Relaxed structures from a DFT study of Au on Si's site at the Lomer edge dislocation in Si (Fd-3m)

They can include metastable forms and reference structures, such as a clean host or a free molecule. Learned potentials proposed many of the starting structures, and made any amorphous part.

The defect in the dipole's cell (AuSi559, net moment 1 μB), relaxed in r2SCAN:
560
Lattice="19.118 -19.3038 -1.9265 19.1181 19.3038 1.9234 0 0 15.3992" pbc="T T T"
Si 19.201 -17.247 0
Si 21.216 -15.864 -0.001
Si 17.393 -15.838 -0.001
Si 15.898 -11.673 0
Si 19.631 -11.733 -0.001
Si 23.469 -11.728 -0.001
Si 12.132 -11.551 0
Si 25.45 -10.365 -0.001
Si 10.195 -10.294 0
Si 14.055 -10.285 0
Si 17.787 -10.31 0
Si 21.553 -10.338 -0.001
Si 8.273 -6.477 0
Si 12.119 -6.467 0
Si 15.838 -6.286 0
Si 19.541 -6.177 -0.001
Si 23.409 -6.159 -0.001
Si 27.368 -6.045 -0.001
Si 31.282 -6.035 -0.001
Si 10.193 -5.24 0.001
Si 6.491 -5.027 0.001
Si 13.901 -5.015 0
Si 17.594 -4.787 -0.001
Si 21.407 -4.792 -0.001
Si 25.316 -4.751 -0.002
Si 33.344 -4.74 -0.001
Si 29.325 -4.573 -0.001
Si 9 -1.246 0
Si 11.381 -1.244 0.001
Si 5.41 -0.767 0.001
Si 22.824 -0.776 -0.002
Si 1.542 -0.71 0.001
Si 14.965 -0.749 0
Si 35.91 -0.666 -0.002
Si 18.832 -0.582 0.002
Si 26.719 -0.562 -0.002
Si 31.971 -0.543 -0.002
Si 18.852 -18.591 1.925
Si 17.581 -14.481 1.924
Si 21.395 -14.492 1.924
Si 19.532 -13.102 1.924
Si 23.395 -13.131 1.924
Si 15.83 -12.985 1.926
Si 10.196 -9.012 1.924
Si 14.058 -8.997 1.923
Si 17.789 -8.972 1.924
Si 21.555 -8.946 1.923
Si 25.453 -8.931 1.924
Si 29.318 -8.929 1.925
Si 8.26 -7.754 1.925
Si 12.128 -7.744 1.924
Si 15.902 -7.606 1.922
Si 23.475 -7.562 1.923
Si 19.632 -7.549 1.922
Si 27.386 -7.487 1.926
Si 10.194 -3.994 1.926
Si 6.583 -3.726 1.926
Si 13.811 -3.712 1.924
Si 17.415 -3.399 1.901
Si 21.25 -3.41 1.917
Si 25.216 -3.379 1.943
Si 33.472 -3.342 1.924
Si 29.332 -3.115 1.928
Si 8.505 -2.48 1.925
Si 11.882 -2.476 1.926
Si 4.987 -2.101 1.926
Si 15.402 -2.079 1.922
Si 23.147 -2.063 1.928
Si 19.248 -1.977 1.907
Si 35.575 -2.02 1.923
Si 27.092 -1.907 1.927
Si 31.579 -1.894 1.924
Si 7.934 1.896 1.926
Si 12.431 1.901 1.928
Si 3.937 2.022 1.926
Si 16.416 2.047 1.937
Si 20.189 2.043 1.926
Si 24.107 2.061 1.902
Si 34.525 2.103 1.923
Si 27.626 2.472 1.919
Si 31.01 2.486 1.927
Si 10.183 3.114 1.926
Si 6.04 3.345 1.925
Si 14.317 3.355 1.93
Si 22.083 3.378 1.884
Si 18.25 3.47 1.945
Si 25.691 3.701 1.919
Si 32.931 3.729 1.925
Si 29.313 3.991 1.923
Si 8.256 7.486 1.925
Si 12.128 7.486 1.926
Si 16.029 7.576 1.926
Si 19.877 7.555 1.923
Si 23.608 7.607 1.92
Si 27.381 7.742 1.922
Si 10.194 8.928 1.925
Si 14.053 8.939 1.925
Si 17.954 8.953 1.925
Si 21.723 8.975 1.923
Si 25.453 8.997 1.923
Si 23.682 12.989 1.924
Si 16.116 13.135 1.925
Si 19.979 13.105 1.925
Si 18.116 14.496 1.925
Si 21.93 14.484 1.924
Si 19.2 -17.247 3.85
Si 21.216 -15.863 3.849
Si 17.392 -15.838 3.849
Si 15.898 -11.672 3.85
Si 19.63 -11.733 3.849
Si 23.469 -11.728 3.849
Si 12.131 -11.551 3.848
Si 25.449 -10.365 3.849
Si 10.194 -10.294 3.849
Si 14.055 -10.284 3.848
Si 17.787 -10.309 3.849
Si 21.553 -10.338 3.848
Si 12.118 -6.468 3.849
Si 15.842 -6.281 3.837
Si 19.538 -6.178 3.845
Si 23.406 -6.159 3.848
Si 13.901 -5.015 3.848
Si 17.599 -4.777 3.833
Si 21.403 -4.791 3.842
Si 33.344 -4.74 3.849
Si 9 -1.246 3.85
Si 22.735 -0.676 3.825
Si 35.907 -0.665 3.848
Si 26.678 -0.549 3.845
Si 31.968 -0.542 3.848
Si 16.775 0.68 3.849
Si 20.658 0.721 3.838
Si 24.539 0.758 3.845
Si 34.101 0.769 3.848
Si 28.129 1.246 3.847
Si 30.51 1.248 3.848
Si 21.905 4.771 3.825
Si 25.606 5.01 3.841
Si 33.021 5.03 3.85
Si 29.315 5.239 3.847
Si 19.971 6.182 3.845
Si 23.664 6.275 3.832
Si 27.388 6.465 3.846
Si 31.235 6.476 3.847
Si 17.957 10.344 3.85
Si 21.724 10.313 3.848
Si 25.454 10.284 3.847
Si 19.881 11.737 3.849
Si 23.613 11.675 3.848
Si 22.119 15.84 3.85
Si 18.296 15.867 3.85
Si 20.312 17.25 3.849
Si 8.271 -6.481 3.852
Si 27.371 -6.049 3.858
Si 31.282 -6.035 3.85
Si 10.192 -5.242 3.851
Si 6.491 -5.028 3.851
Si 25.319 -4.76 3.862
Si 29.325 -4.575 3.851
Si 11.381 -1.245 3.852
Si 5.41 -0.767 3.851
Si 14.97 -0.756 3.852
Si 1.541 -0.71 3.851
Si 18.846 -0.694 3.859
Si 7.543 0.544 3.851
Si 12.833 0.549 3.85
Si 3.604 0.668 3.851
Si 10.187 4.575 3.851
Si 6.167 4.743 3.85
Si 14.204 4.749 3.856
Si 18.083 4.83 3.866
Si 8.228 6.039 3.851
Si 12.146 6.041 3.853
Si 16.09 6.184 3.859
Si 14.058 10.372 3.851
Si 16.041 11.733 3.85
Si 12.135 11.822 3.851
Si 18.851 -18.591 5.774
Si 17.582 -14.48 5.774
Si 21.395 -14.492 5.774
Si 19.532 -13.101 5.774
Si 23.395 -13.131 5.773
Si 15.83 -12.985 5.775
Si 10.195 -9.014 5.774
Si 14.059 -8.994 5.769
Si 17.788 -8.97 5.772
Si 21.554 -8.946 5.773
Si 25.452 -8.93 5.774
Si 29.318 -8.929 5.777
Si 8.255 -7.761 5.775
Si 12.127 -7.744 5.774
Si 15.904 -7.601 5.766
Si 23.473 -7.562 5.773
Si 19.632 -7.548 5.771
Si 27.386 -7.49 5.78
Si 10.191 -3.995 5.775
Si 6.582 -3.726 5.775
Si 13.805 -3.717 5.775
Si 17.391 -3.447 5.773
Si 21.222 -3.429 5.772
Si 25.172 -3.343 5.771
Si 33.468 -3.341 5.774
Si 29.32 -3.11 5.774
Si 8.503 -2.48 5.775
Si 11.88 -2.479 5.776
Si 4.986 -2.101 5.776
Si 15.4 -2.092 5.774
Si 19.203 -2.046 5.777
Si 23.062 -2.014 5.765
Si 35.573 -2.019 5.773
Si 27.066 -1.894 5.773
Si 31.574 -1.893 5.773
Si 7.936 1.895 5.775
Si 12.442 1.897 5.776
Si 3.937 2.022 5.776
Si 16.443 2.027 5.777
Si 20.301 2.052 5.777
Si 24.109 2.091 5.77
Si 34.525 2.103 5.773
Si 27.629 2.479 5.772
Si 31.007 2.481 5.774
Si 10.188 3.112 5.776
Si 6.042 3.345 5.775
Si 14.336 3.346 5.776
Si 18.285 3.44 5.774
Si 22.117 3.447 5.77
Si 25.702 3.717 5.772
Si 32.928 3.727 5.774
Si 29.317 3.996 5.774
Si 8.256 7.486 5.776
Si 12.127 7.486 5.777
Si 16.027 7.58 5.781
Si 19.879 7.553 5.772
Si 23.602 7.597 5.762
Si 27.38 7.741 5.771
Si 10.194 8.928 5.777
Si 14.051 8.942 5.779
Si 17.956 8.952 5.774
Si 21.724 8.974 5.772
Si 25.448 8.991 5.767
Si 23.682 12.987 5.774
Si 16.116 13.135 5.775
Si 19.979 13.104 5.775
Si 18.117 14.495 5.775
Si 21.93 14.483 5.774
Si 19.2 -17.247 7.699
Si 21.216 -15.864 7.699
Si 17.392 -15.838 7.699
Si 15.899 -11.669 7.699
Si 19.629 -11.732 7.699
Si 23.468 -11.728 7.698
Si 12.135 -11.545 7.7
Si 25.448 -10.366 7.698
Si 10.195 -10.293 7.701
Si 14.06 -10.276 7.7
Si 17.787 -10.306 7.699
Si 21.552 -10.338 7.698
Si 8.269 -6.482 7.699
Si 12.115 -6.47 7.7
Si 15.83 -6.3 7.7
Si 19.535 -6.184 7.699
Si 23.402 -6.161 7.698
Si 27.357 -6.035 7.698
Si 31.278 -6.033 7.699
Si 10.189 -5.243 7.699
Si 6.49 -5.028 7.7
Si 13.898 -5.019 7.7
Si 17.582 -4.806 7.699
Si 21.401 -4.798 7.699
Si 25.295 -4.736 7.698
Si 33.341 -4.739 7.698
Si 29.318 -4.57 7.699
Si 9 -1.246 7.7
Si 11.382 -1.245 7.7
Si 5.41 -0.767 7.7
Si 14.973 -0.76 7.699
Si 1.541 -0.71 7.7
Si 18.849 -0.703 7.7
Si 22.729 -0.67 7.698
Si 35.907 -0.665 7.698
Si 26.672 -0.545 7.698
Si 31.966 -0.542 7.698
Si 7.543 0.544 7.7
Si 12.837 0.546 7.7
Si 3.604 0.668 7.7
Si 16.782 0.672 7.7
Si 20.662 0.707 7.698
Si 24.535 0.764 7.699
Si 34.101 0.769 7.698
Si 28.127 1.247 7.698
Si 30.509 1.248 7.699
Si 10.19 4.574 7.7
Si 6.168 4.743 7.7
Si 14.213 4.742 7.7
Si 18.106 4.809 7.699
Si 21.926 4.806 7.699
Si 25.611 5.017 7.698
Si 33.021 5.029 7.698
Si 29.319 5.242 7.699
Si 8.229 6.038 7.7
Si 12.152 6.036 7.7
Si 16.104 6.171 7.7
Si 19.976 6.188 7.699
Si 23.679 6.299 7.699
Si 27.393 6.469 7.698
Si 31.239 6.48 7.699
Si 17.958 10.343 7.7
Si 21.725 10.309 7.699
Si 25.448 10.273 7.698
Si 14.056 10.377 7.7
Si 16.041 11.732 7.7
Si 19.882 11.735 7.699
Si 23.613 11.672 7.699
Si 12.133 11.824 7.701
Si 22.118 15.84 7.699
Si 18.295 15.867 7.7
Si 20.311 17.25 7.699
Si 18.852 -18.591 9.624
Si 17.581 -14.48 9.624
Si 21.394 -14.492 9.623
Si 19.532 -13.101 9.624
Si 23.394 -13.131 9.623
Si 15.831 -12.984 9.623
Si 10.197 -9.012 9.626
Si 14.06 -8.993 9.63
Si 17.788 -8.971 9.626
Si 21.554 -8.947 9.624
Si 25.452 -8.931 9.623
Si 29.319 -8.931 9.619
Si 8.26 -7.754 9.626
Si 12.128 -7.743 9.626
Si 15.905 -7.6 9.634
Si 23.473 -7.563 9.624
Si 19.632 -7.548 9.626
Si 27.387 -7.49 9.617
Si 10.191 -3.996 9.624
Si 6.582 -3.726 9.625
Si 13.805 -3.718 9.625
Si 17.391 -3.447 9.625
Si 21.222 -3.429 9.626
Si 25.172 -3.342 9.625
Si 33.468 -3.341 9.623
Si 29.32 -3.11 9.623
Si 8.503 -2.48 9.624
Si 11.879 -2.48 9.625
Si 4.986 -2.101 9.625
Si 15.399 -2.092 9.625
Si 19.203 -2.046 9.623
Si 23.062 -2.014 9.631
Si 35.573 -2.02 9.623
Si 27.066 -1.894 9.623
Si 31.574 -1.893 9.623
Si 7.936 1.895 9.625
Si 12.442 1.897 9.624
Si 3.937 2.022 9.625
Si 16.443 2.027 9.622
Si 20.302 2.052 9.619
Si 24.109 2.09 9.628
Si 34.525 2.103 9.622
Si 27.629 2.479 9.624
Si 31.007 2.481 9.624
Si 10.188 3.112 9.624
Si 6.042 3.344 9.625
Si 14.336 3.346 9.624
Si 18.285 3.44 9.624
Si 22.117 3.447 9.629
Si 25.703 3.717 9.624
Si 32.928 3.727 9.623
Si 29.317 3.995 9.624
Si 8.256 7.486 9.624
Si 12.129 7.483 9.623
Si 16.028 7.579 9.619
Si 19.88 7.553 9.627
Si 23.603 7.598 9.634
Si 27.381 7.741 9.625
Si 10.197 8.923 9.624
Si 14.052 8.941 9.621
Si 17.956 8.951 9.625
Si 21.724 8.974 9.626
Si 25.449 8.992 9.63
Si 23.681 12.987 9.623
Si 16.114 13.136 9.625
Si 19.978 13.104 9.624
Si 18.116 14.495 9.624
Si 21.929 14.483 9.624
Si 19.201 -17.247 11.549
Si 21.216 -15.863 11.548
Si 17.393 -15.838 11.548
Si 15.898 -11.672 11.55
Si 19.63 -11.733 11.549
Si 23.469 -11.728 11.548
Si 25.45 -10.365 11.548
Si 21.553 -10.338 11.549
Si 23.406 -6.159 11.549
Si 27.371 -6.05 11.538
Si 31.283 -6.037 11.546
Si 6.491 -5.027 11.55
Si 25.32 -4.761 11.534
Si 33.344 -4.74 11.548
Si 29.326 -4.576 11.545
Si 9 -1.246 11.549
Si 11.381 -1.245 11.549
Si 5.41 -0.767 11.55
Si 14.971 -0.756 11.547
Si 1.542 -0.71 11.55
Si 18.846 -0.693 11.541
Si 35.908 -0.665 11.547
Si 31.968 -0.542 11.548
Si 7.543 0.544 11.55
Si 12.833 0.549 11.549
Si 34.101 0.769 11.547
Si 28.129 1.245 11.548
Si 30.511 1.248 11.549
Si 10.187 4.575 11.549
Si 6.167 4.743 11.549
Si 14.205 4.748 11.545
Si 18.083 4.829 11.533
Si 33.022 5.032 11.546
Si 29.316 5.241 11.549
Si 8.227 6.038 11.549
Si 12.147 6.039 11.548
Si 16.09 6.184 11.541
Si 31.237 6.479 11.547
Si 17.957 10.344 11.549
Si 21.724 10.313 11.55
Si 14.059 10.371 11.548
Si 16.04 11.733 11.549
Si 19.881 11.737 11.549
Si 23.614 11.675 11.549
Si 12.135 11.821 11.548
Si 22.118 15.84 11.549
Si 18.295 15.867 11.549
Si 20.311 17.25 11.549
Si 12.132 -11.551 11.55
Si 10.195 -10.293 11.551
Si 14.055 -10.284 11.551
Si 17.787 -10.309 11.55
Si 8.274 -6.477 11.551
Si 12.12 -6.467 11.551
Si 15.843 -6.28 11.562
Si 19.539 -6.178 11.553
Si 10.194 -5.24 11.551
Si 13.902 -5.014 11.552
Si 17.6 -4.777 11.565
Si 21.403 -4.791 11.555
Si 22.735 -0.676 11.572
Si 26.678 -0.549 11.551
Si 3.604 0.668 11.55
Si 16.776 0.68 11.55
Si 20.659 0.722 11.559
Si 24.539 0.758 11.553
Si 21.906 4.771 11.573
Si 25.607 5.01 11.555
Si 19.972 6.182 11.554
Si 23.665 6.276 11.565
Si 27.389 6.466 11.551
Si 25.455 10.284 11.55
Si 18.853 -18.591 13.474
Si 17.582 -14.481 13.474
Si 21.395 -14.493 13.473
Si 19.533 -13.102 13.474
Si 23.395 -13.131 13.473
Si 15.83 -12.986 13.474
Si 10.196 -9.012 13.475
Si 14.058 -8.997 13.475
Si 17.789 -8.972 13.475
Si 21.555 -8.946 13.473
Si 25.453 -8.931 13.473
Si 29.318 -8.929 13.472
Si 8.26 -7.754 13.475
Si 12.128 -7.744 13.475
Si 15.902 -7.607 13.478
Si 23.475 -7.563 13.473
Si 19.632 -7.549 13.475
Si 27.386 -7.487 13.471
Si 10.196 -3.993 13.475
Si 6.584 -3.725 13.475
Si 13.812 -3.711 13.476
Si 17.417 -3.398 13.497
Si 21.25 -3.41 13.48
Si 25.216 -3.38 13.453
Si 33.472 -3.342 13.473
Si 29.332 -3.115 13.468
Si 8.505 -2.48 13.474
Si 11.884 -2.475 13.475
Si 4.987 -2.101 13.475
Si 15.403 -2.078 13.477
Si 23.148 -2.064 13.468
Si 19.25 -1.976 13.494
Si 35.575 -2.02 13.472
Si 27.092 -1.908 13.469
Si 31.579 -1.894 13.472
Si 7.934 1.896 13.474
Si 12.431 1.9 13.472
Si 3.937 2.022 13.475
Si 16.418 2.046 13.463
Si 20.192 2.045 13.471
Si 24.108 2.061 13.495
Si 34.525 2.103 13.472
Si 27.627 2.473 13.476
Si 31.011 2.486 13.47
Si 10.183 3.114 13.474
Si 6.04 3.345 13.474
Si 14.318 3.354 13.471
Si 22.085 3.38 13.514
Si 18.251 3.47 13.453
Si 25.692 3.702 13.477
Si 32.931 3.73 13.47
Si 29.314 3.992 13.473
Si 8.256 7.486 13.474
Si 12.128 7.485 13.473
Si 16.03 7.575 13.473
Si 19.877 7.555 13.476
Si 23.608 7.607 13.477
Si 27.381 7.742 13.475
Si 10.194 8.927 13.473
Si 14.053 8.939 13.474
Si 17.955 8.953 13.474
Si 21.723 8.975 13.474
Si 25.452 8.997 13.474
Si 23.682 12.989 13.474
Si 16.116 13.135 13.474
Si 19.979 13.105 13.474
Si 18.116 14.496 13.474
Si 21.93 14.484 13.474
Si 7.543 0.544 15.4
Si 12.827 0.555 15.4
Si 3.604 0.668 15.4
Si 16.754 0.716 15.4
Au 20.863 0.664 15.398
Si 24.585 0.707 15.398
Si 34.103 0.769 15.397
Si 28.151 1.24 15.397
Si 30.526 1.255 15.398
Si 10.187 4.575 15.399
Si 6.167 4.743 15.399
Si 14.205 4.748 15.4
Si 18.091 4.817 15.399
Si 21.916 4.791 15.399
Si 25.608 5.01 15.398
Si 33.022 5.029 15.398
Si 29.316 5.239 15.398
Si 8.228 6.039 15.399
Si 12.147 6.04 15.399
Si 16.097 6.176 15.399
Si 19.97 6.185 15.399
Si 23.673 6.286 15.398
Si 27.39 6.464 15.398
Si 31.237 6.476 15.398
Si 17.957 10.344 15.399
Si 21.724 10.313 15.398
Si 25.454 10.284 15.398
Si 14.058 10.372 15.399
Si 16.04 11.733 15.399
Si 19.881 11.737 15.399
Si 23.613 11.675 15.398
Si 12.134 11.822 15.399
Si 22.119 15.841 15.399
Si 18.296 15.867 15.399
Si 20.312 17.25 15.399
